Relaxed crystal structures

GeSiS4 (I-4), relaxed in SCAN:
{"group": "I-4", "cell": {"a": 5.6, "c": 8.842}, "sites": [["Ge", "2a", 0, 0, 0], ["Si", "2c", 0, 0.5, 0.25], ["S", "8g", 0.2244, 0.2597, 0.1291]]}
